Relaxed structures from a DFT study of these cases:
- N in place of one Mo atom in the top plane of the Mo(100) surface
- N in place of one Mo atom 1.4 Å below the Mo(100) surface
- N in place of one Mo atom 3.0 Å below the Mo(100) surface
- N in place of one Mo atom 4.6 Å below the Mo(100) surface

They can include metastable forms, forms that only their symmetry keeps from distorting, and reference structures, such as a clean host or a free molecule. Many lattices were held, and may come from another functional. Learned potentials proposed many of the starting structures, and made any amorphous part.

A slab (55 Mo and 1 N atoms), relaxed in rev-vdW-DF2 with the first 16 atoms held:
56
Lattice="8.9059 0 0 0 8.9059 0 0 0 22.9" pbc="T T F"
Mo 2.227 0 5.5
Mo 6.679 0 5.5
Mo 0 2.227 5.5
Mo 4.453 2.227 5.5
Mo 2.227 4.453 5.5
Mo 6.679 4.453 5.5
Mo 0 6.679 5.5
Mo 4.453 6.679 5.5
Mo 0 0 7.074
Mo 4.453 0 7.074
Mo 2.227 2.227 7.074
Mo 6.679 2.227 7.074
Mo 0 4.453 7.074
Mo 4.453 4.453 7.074
Mo 2.227 6.679 7.074
Mo 6.679 6.679 7.074
Mo 2.225 0.001 8.616
Mo 6.683 0.002 8.622
Mo 0.001 2.226 8.632
Mo 4.455 2.227 8.627
Mo 2.224 4.449 8.623
Mo 6.682 4.451 8.63
Mo -0.001 6.678 8.625
Mo 4.452 6.68 8.603
Mo 0 -0.001 10.219
Mo 4.455 0.015 10.223
Mo 2.227 2.227 10.219
Mo 6.676 2.229 10.21
Mo 4.451 4.439 10.218
Mo 8.904 4.457 10.21
Mo 2.212 6.677 10.223
Mo 6.694 6.681 10.217
Mo 4.447 6.686 11.628
Mo 2.254 8.878 11.75
Mo -0.001 2.227 11.779
Mo 4.443 2.212 11.791
Mo 2.247 4.465 11.776
Mo 6.667 4.465 11.794
Mo 0.014 6.689 11.789
Mo 6.666 8.886 11.774
Mo 6.628 2.203 13.336
Mo 0.023 4.508 13.335
Mo 2.247 2.185 13.364
Mo 4.432 4.545 13.438
Mo 6.588 6.701 13.438
Mo 0.036 8.883 13.365
Mo 2.31 6.709 13.468
Mo 4.429 8.822 13.471
N 4.46 6.673 13.723
Mo 2.172 0.049 14.768
Mo 6.956 0.119 14.829
Mo 4.457 2.447 14.799
Mo 8.749 2.399 14.799
Mo 2.109 4.168 14.831
Mo 8.687 6.678 14.799
Mo 6.895 4.232 14.868

A slab (55 Mo and 1 N atoms), relaxed in rev-vdW-DF2 with the first 16 atoms held:
56
Lattice="8.9059 0 0 0 8.9059 0 0 0 22.9" pbc="T T F"
Mo 2.227 0 5.5
Mo 6.679 0 5.5
Mo 0 2.227 5.5
Mo 4.453 2.227 5.5
Mo 2.227 4.453 5.5
Mo 6.679 4.453 5.5
Mo 0 6.679 5.5
Mo 4.453 6.679 5.5
Mo 0 0 7.074
Mo 4.453 0 7.074
Mo 2.227 2.227 7.074
Mo 6.679 2.227 7.074
Mo 0 4.453 7.074
Mo 4.453 4.453 7.074
Mo 2.227 6.679 7.074
Mo 6.679 6.679 7.074
Mo 4.453 2.222 8.631
Mo 8.904 2.224 8.618
Mo 2.228 4.452 8.622
Mo 6.676 4.451 8.619
Mo 4.457 6.684 8.637
Mo 8.901 6.679 8.627
Mo 2.225 8.903 8.614
Mo 6.678 8.904 8.623
Mo 2.231 2.219 10.199
Mo 6.672 2.223 10.21
Mo 4.453 4.451 10.199
Mo 8.898 4.457 10.195
Mo 2.227 6.679 10.201
Mo 6.67 6.68 10.241
Mo 4.453 8.898 10.244
Mo 8.902 8.899 10.211
Mo 6.664 4.452 11.745
Mo 2.226 8.891 11.732
Mo 0.003 2.225 11.765
Mo 4.454 2.217 11.77
Mo 2.23 4.455 11.768
Mo 4.449 6.677 11.796
Mo 8.9 6.686 11.758
Mo 6.674 8.894 11.773
Mo 2.259 2.177 13.33
Mo 4.459 4.456 13.326
Mo 8.872 4.498 13.308
Mo 2.219 6.695 13.331
Mo 6.673 2.216 13.358
Mo 0.015 8.896 13.372
Mo 6.646 6.704 13.475
Mo 4.476 8.864 13.491
Mo 2.086 0.028 14.752
Mo 0.128 2.479 14.823
Mo 4.419 2.493 14.796
Mo 6.733 4.232 14.784
Mo 2.096 4.265 14.795
Mo 0.217 6.62 14.775
N 5.598 7.811 14.755
Mo 6.952 0.266 14.946

A slab (55 Mo and 1 N atoms), relaxed in rev-vdW-DF2 with the first 16 atoms held:
56
Lattice="8.9059 0 0 0 8.9059 0 0 0 22.9" pbc="T T F"
Mo 2.227 0 5.5
Mo 6.679 0 5.5
Mo 0 2.227 5.5
Mo 4.453 2.227 5.5
Mo 2.227 4.453 5.5
Mo 6.679 4.453 5.5
Mo 0 6.679 5.5
Mo 4.453 6.679 5.5
Mo 0 0 7.074
Mo 4.453 0 7.074
Mo 2.227 2.227 7.074
Mo 6.679 2.227 7.074
Mo 0 4.453 7.074
Mo 4.453 4.453 7.074
Mo 2.227 6.679 7.074
Mo 6.679 6.679 7.074
Mo 2.226 0.001 8.621
Mo 6.68 0.001 8.621
Mo 0 2.226 8.612
Mo 4.453 2.227 8.638
Mo 2.225 4.451 8.619
Mo 6.681 4.451 8.619
Mo 0 6.677 8.635
Mo 4.453 6.679 8.633
Mo 2.224 2.225 10.219
Mo 6.682 2.225 10.219
Mo 0 4.456 10.22
Mo 4.453 4.452 10.199
Mo 2.233 6.676 10.211
Mo 6.673 6.675 10.211
Mo 0 8.898 10.214
Mo 4.453 8.902 10.196
Mo 0 2.238 11.749
Mo 4.453 2.239 11.799
Mo 2.227 4.46 11.764
Mo 6.679 4.46 11.764
Mo 4.453 6.649 11.785
Mo 0 6.671 11.803
Mo 2.204 8.888 11.762
Mo 6.702 8.888 11.762
Mo 4.453 8.862 13.254
Mo 0 0.025 13.388
Mo 2.222 2.227 13.394
Mo 6.683 2.227 13.393
Mo 0 4.446 13.417
Mo 4.453 4.473 13.369
Mo 2.214 6.69 13.393
Mo 6.692 6.69 13.393
Mo 0 2.16 14.747
Mo 2.252 4.441 14.741
Mo 6.652 4.441 14.741
Mo 2.448 0.001 14.825
Mo 6.458 0 14.825
Mo 4.453 2.258 14.833
Mo 0.002 6.827 14.779
N 4.453 0.313 15.366

A slab (55 Mo and 1 N atoms), relaxed in rev-vdW-DF2 with the first 16 atoms held:
56
Lattice="8.9059 0 0 0 8.9059 0 0 0 22.9" pbc="T T F"
Mo 2.227 0 5.5
Mo 6.679 0 5.5
Mo 0 2.227 5.5
Mo 4.453 2.227 5.5
Mo 2.227 4.453 5.5
Mo 6.679 4.453 5.5
Mo 0 6.679 5.5
Mo 4.453 6.679 5.5
Mo 0 0 7.074
Mo 4.453 0 7.074
Mo 2.227 2.227 7.074
Mo 6.679 2.227 7.074
Mo 0 4.453 7.074
Mo 4.453 4.453 7.074
Mo 2.227 6.679 7.074
Mo 6.679 6.679 7.074
Mo 2.226 0.002 8.622
Mo 6.679 0.002 8.622
Mo 0.002 2.226 8.621
Mo 4.451 2.226 8.621
Mo 2.226 4.451 8.622
Mo 6.679 4.451 8.621
Mo 0.002 6.679 8.621
Mo 4.451 6.679 8.621
Mo 0.003 0.003 10.206
Mo 4.45 0.003 10.206
Mo 2.226 2.226 10.226
Mo 6.679 2.226 10.222
Mo 0.003 4.45 10.206
Mo 4.45 4.45 10.206
Mo 2.226 6.679 10.222
Mo 6.679 6.679 10.217
Mo 6.679 4.466 11.747
Mo 4.466 6.679 11.747
Mo 8.893 6.679 11.747
Mo 6.679 8.894 11.747
Mo 2.226 0.013 11.778
Mo 0.014 2.226 11.779
Mo 4.439 2.225 11.779
Mo 2.226 4.438 11.78
Mo 4.477 4.477 13.349
Mo 8.882 4.476 13.349
Mo 4.476 8.882 13.35
Mo 8.884 8.883 13.349
Mo 6.679 2.228 13.358
Mo 2.227 6.679 13.359
Mo 6.679 6.679 13.424
Mo 6.68 0.133 14.745
Mo 2.226 0.23 14.672
Mo 0.231 2.223 14.67
Mo 4.22 2.224 14.669
Mo 2.225 4.218 14.668
Mo 6.678 4.333 14.743
Mo 0.126 6.68 14.744
Mo 4.328 6.679 14.744
N 2.226 2.224 15.095

A slab (55 Mo and 1 N atoms), relaxed in rev-vdW-DF2 with the first 16 atoms held:
56
Lattice="8.9059 0 0 0 8.9059 0 0 0 22.9" pbc="T T F"
Mo 2.227 0 5.5
Mo 6.679 0 5.5
Mo 0 2.227 5.5
Mo 4.453 2.227 5.5
Mo 2.227 4.453 5.5
Mo 6.679 4.453 5.5
Mo 0 6.679 5.5
Mo 4.453 6.679 5.5
Mo 0 0 7.074
Mo 4.453 0 7.074
Mo 2.227 2.227 7.074
Mo 6.679 2.227 7.074
Mo 0 4.453 7.074
Mo 4.453 4.453 7.074
Mo 2.227 6.679 7.074
Mo 6.679 6.679 7.074
Mo 2.226 0.002 8.615
Mo 4.45 2.231 8.632
Mo 8.903 2.228 8.646
Mo 2.223 4.453 8.621
Mo 6.685 4.453 8.61
Mo 0 6.678 8.61
Mo 4.454 6.679 8.636
Mo 6.676 8.904 8.618
Mo 0.003 0.007 10.201
Mo 4.448 0.012 10.185
Mo 2.238 2.231 10.239
Mo 6.669 2.23 10.206
Mo 0.003 4.445 10.246
Mo 4.449 4.441 10.213
Mo 2.225 6.676 10.201
Mo 6.682 6.675 10.199
Mo 2.238 0.025 11.729
Mo 6.682 4.442 11.726
Mo 8.892 6.657 11.732
Mo 6.662 0.007 11.769
Mo 4.44 2.23 11.789
Mo 8.899 2.235 11.819
Mo 2.234 4.444 11.782
Mo 4.467 6.689 11.79
Mo 4.435 0.048 13.311
Mo 6.716 6.614 13.341
Mo 2.215 6.688 13.298
Mo 0.008 8.899 13.317
Mo 2.203 2.251 13.413
Mo 6.656 2.255 13.353
Mo 4.459 4.458 13.36
Mo 8.899 4.45 13.494
Mo 6.615 4.42 14.74
Mo 0.004 6.899 14.776
Mo 4.514 6.935 14.844
Mo 2.257 8.675 14.766
Mo 6.647 8.673 14.812
Mo 8.634 1.962 14.889
N 1.181 3.314 14.896
Mo 2.465 4.807 14.906

A slab (55 Mo and 1 N atoms), relaxed in rev-vdW-DF2 with the first 16 atoms held:
56
Lattice="8.9059 0 0 0 8.9059 0 0 0 22.9" pbc="T T F"
Mo 2.227 0 5.5
Mo 6.679 0 5.5
Mo 0 2.227 5.5
Mo 4.453 2.227 5.5
Mo 2.227 4.453 5.5
Mo 6.679 4.453 5.5
Mo 0 6.679 5.5
Mo 4.453 6.679 5.5
Mo 0 0 7.074
Mo 4.453 0 7.074
Mo 2.227 2.227 7.074
Mo 6.679 2.227 7.074
Mo 0 4.453 7.074
Mo 4.453 4.453 7.074
Mo 2.227 6.679 7.074
Mo 6.679 6.679 7.074
Mo 6.681 4.453 8.438
Mo 2.227 0 8.64
Mo 4.453 2.227 8.634
Mo 8.903 2.229 8.63
Mo 4.453 6.679 8.634
Mo 8.904 6.677 8.63
Mo 6.683 0 8.656
Mo 2.227 4.453 8.66
Mo 4.466 0 10.213
Mo 8.894 0 10.217
Mo 2.225 2.244 10.216
Mo 2.225 6.662 10.216
Mo 6.674 2.326 10.277
Mo 4.552 4.453 10.275
Mo 8.802 4.453 10.28
Mo 6.674 6.58 10.277
N 6.673 4.453 10.476
Mo 2.228 0 11.791
Mo 6.693 0 11.772
Mo 0.006 2.222 11.796
Mo 4.441 2.204 11.809
Mo 2.237 4.453 11.788
Mo 0.006 6.684 11.796
Mo 4.441 6.702 11.809
Mo 4.524 4.453 13.349
Mo 0.009 0 13.398
Mo 4.489 0 13.385
Mo 2.207 2.233 13.387
Mo 6.678 2.238 13.375
Mo 0.008 4.453 13.381
Mo 2.207 6.673 13.387
Mo 6.678 6.668 13.375
Mo 6.808 4.453 14.739
Mo 2.443 0 14.823
Mo 6.801 0 14.778
Mo 4.25 2.202 14.814
Mo 8.781 2.239 14.765
Mo 2.523 4.453 14.81
Mo 4.25 6.704 14.814
Mo 8.781 6.667 14.765

A slab (55 Mo and 1 N atoms), relaxed in rev-vdW-DF2 with the first 16 atoms held:
56
Lattice="8.9059 0 0 0 8.9059 0 0 0 22.9" pbc="T T F"
Mo 2.227 0 5.5
Mo 6.679 0 5.5
Mo 0 2.227 5.5
Mo 4.453 2.227 5.5
Mo 2.227 4.453 5.5
Mo 6.679 4.453 5.5
Mo 0 6.679 5.5
Mo 4.453 6.679 5.5
Mo 0 0 7.074
Mo 4.453 0 7.074
Mo 2.227 2.227 7.074
Mo 6.679 2.227 7.074
Mo 0 4.453 7.074
Mo 4.453 4.453 7.074
Mo 2.227 6.679 7.074
Mo 6.679 6.679 7.074
Mo 4.457 2.23 8.619
Mo 8.887 2.228 8.625
Mo 2.219 4.446 8.639
Mo 6.708 4.482 8.614
Mo 4.454 6.661 8.626
Mo 8.904 6.677 8.622
Mo 2.224 8.904 8.618
Mo 6.673 8.898 8.639
Mo 8.893 0.007 10.207
Mo 2.202 2.223 10.181
Mo 8.901 4.457 10.21
Mo 2.233 6.667 10.206
Mo 6.684 6.675 10.211
Mo 4.45 8.881 10.181
Mo 6.662 2.309 10.252
Mo 4.536 4.435 10.251
N 5.721 3.494 11.701
Mo 8.876 6.65 11.742
Mo 6.688 0.007 11.765
Mo 4.285 2.057 11.759
Mo 0.03 2.257 11.762
Mo 2.232 4.462 11.764
Mo 4.485 6.709 11.762
Mo 2.187 8.868 11.783
Mo 6.691 2.381 13.245
Mo 4.612 4.463 13.242
Mo 2.183 2.252 13.367
Mo 0.007 4.487 13.376
Mo 2.225 6.668 13.357
Mo 6.716 6.694 13.375
Mo 4.473 8.863 13.368
Mo 8.893 8.904 13.362
Mo 8.899 6.631 14.749
Mo 2.378 0.17 14.815
Mo 6.713 0.337 14.766
Mo 4.306 2.074 14.768
Mo 8.782 2.085 14.78
Mo 2.55 4.509 14.765
Mo 6.82 4.633 14.774
Mo 4.324 6.535 14.781

A slab (55 Mo and 1 N atoms), relaxed in rev-vdW-DF2 with the first 16 atoms held:
56
Lattice="8.9059 0 0 0 8.9059 0 0 0 22.9" pbc="T T F"
Mo 2.227 0 5.5
Mo 6.679 0 5.5
Mo 0 2.227 5.5
Mo 4.453 2.227 5.5
Mo 2.227 4.453 5.5
Mo 6.679 4.453 5.5
Mo 0 6.679 5.5
Mo 4.453 6.679 5.5
Mo 0 0 7.074
Mo 4.453 0 7.074
Mo 2.227 2.227 7.074
Mo 6.679 2.227 7.074
Mo 0 4.453 7.074
Mo 4.453 4.453 7.074
Mo 2.227 6.679 7.074
Mo 6.679 6.679 7.074
Mo 2.205 0 8.623
Mo 6.701 0 8.621
Mo -0.001 2.205 8.622
Mo 4.453 2.227 8.614
Mo 2.228 4.453 8.613
Mo 6.679 4.453 8.615
Mo 4.453 6.679 8.614
Mo 8.905 6.701 8.621
Mo 4.455 0 10.189
Mo 2.222 2.22 10.183
Mo 6.686 2.222 10.185
Mo 0.001 4.453 10.188
Mo 4.454 4.453 10.201
Mo 2.222 6.686 10.184
Mo 6.686 6.684 10.185
N 0.005 0 11.717
Mo 2.101 -0.001 11.725
Mo 6.812 0 11.716
Mo 0 2.098 11.72
Mo 4.458 2.217 11.741
Mo 2.22 4.454 11.736
Mo 6.692 4.453 11.745
Mo 4.458 6.689 11.742
Mo 0 6.808 11.719
Mo 4.468 0 13.255
Mo 0.006 4.455 13.254
Mo 2.212 2.219 13.37
Mo 6.691 2.207 13.381
Mo 4.456 4.453 13.384
Mo 2.209 6.686 13.374
Mo 6.691 6.698 13.382
Mo 8.904 0 13.785
Mo 2.229 4.441 14.747
Mo 4.375 2.184 14.752
Mo 8.88 2.437 14.809
Mo 6.777 4.437 14.752
Mo 8.873 6.486 14.807
Mo 4.38 6.727 14.751
Mo 2.48 8.901 14.811
Mo 6.52 8.901 14.807

A slab (55 Mo and 1 N atoms), relaxed in rev-vdW-DF2 with the first 16 atoms held:
56
Lattice="8.9059 0 0 0 8.9059 0 0 0 22.9" pbc="T T F"
Mo 2.227 0 5.5
Mo 6.679 0 5.5
Mo 0 2.227 5.5
Mo 4.453 2.227 5.5
Mo 2.227 4.453 5.5
Mo 6.679 4.453 5.5
Mo 0 6.679 5.5
Mo 4.453 6.679 5.5
Mo 0 0 7.074
Mo 4.453 0 7.074
Mo 2.227 2.227 7.074
Mo 6.679 2.227 7.074
Mo 0 4.453 7.074
Mo 4.453 4.453 7.074
Mo 2.227 6.679 7.074
Mo 6.679 6.679 7.074
Mo 6.696 0.002 8.618
Mo 4.475 2.234 8.6
Mo 2.237 4.478 8.599
Mo 6.702 4.453 8.618
Mo 0.002 6.694 8.618
Mo 4.454 6.702 8.616
Mo 2.133 0.023 8.696
Mo 0.021 2.131 8.695
Mo 4.456 0.01 10.198
N 0.953 0.951 10.189
Mo 6.654 2.218 10.196
Mo 2.405 2.405 10.199
Mo 0.009 4.452 10.198
Mo 4.503 4.505 10.204
Mo 2.216 6.657 10.195
Mo 6.716 6.716 10.196
Mo 2.128 0.024 11.668
Mo 0.015 2.113 11.668
Mo 8.902 6.689 11.748
Mo 6.704 0.003 11.753
Mo 4.483 2.24 11.782
Mo 2.251 4.492 11.772
Mo 6.709 4.451 11.756
Mo 4.457 6.704 11.754
Mo 4.467 0.007 13.323
Mo 2.198 2.225 13.329
Mo 6.678 2.219 13.346
Mo 0.029 4.445 13.318
Mo 2.201 6.696 13.335
Mo 4.486 4.462 13.363
Mo 6.661 6.684 13.354
Mo 8.903 8.882 13.354
Mo 8.729 2.236 14.747
Mo 4.211 2.233 14.785
Mo 2.449 4.454 14.783
Mo 6.924 4.456 14.784
Mo 4.237 6.715 14.78
Mo 8.702 6.677 14.789
Mo 2.424 8.902 14.751
Mo 6.883 8.892 14.787
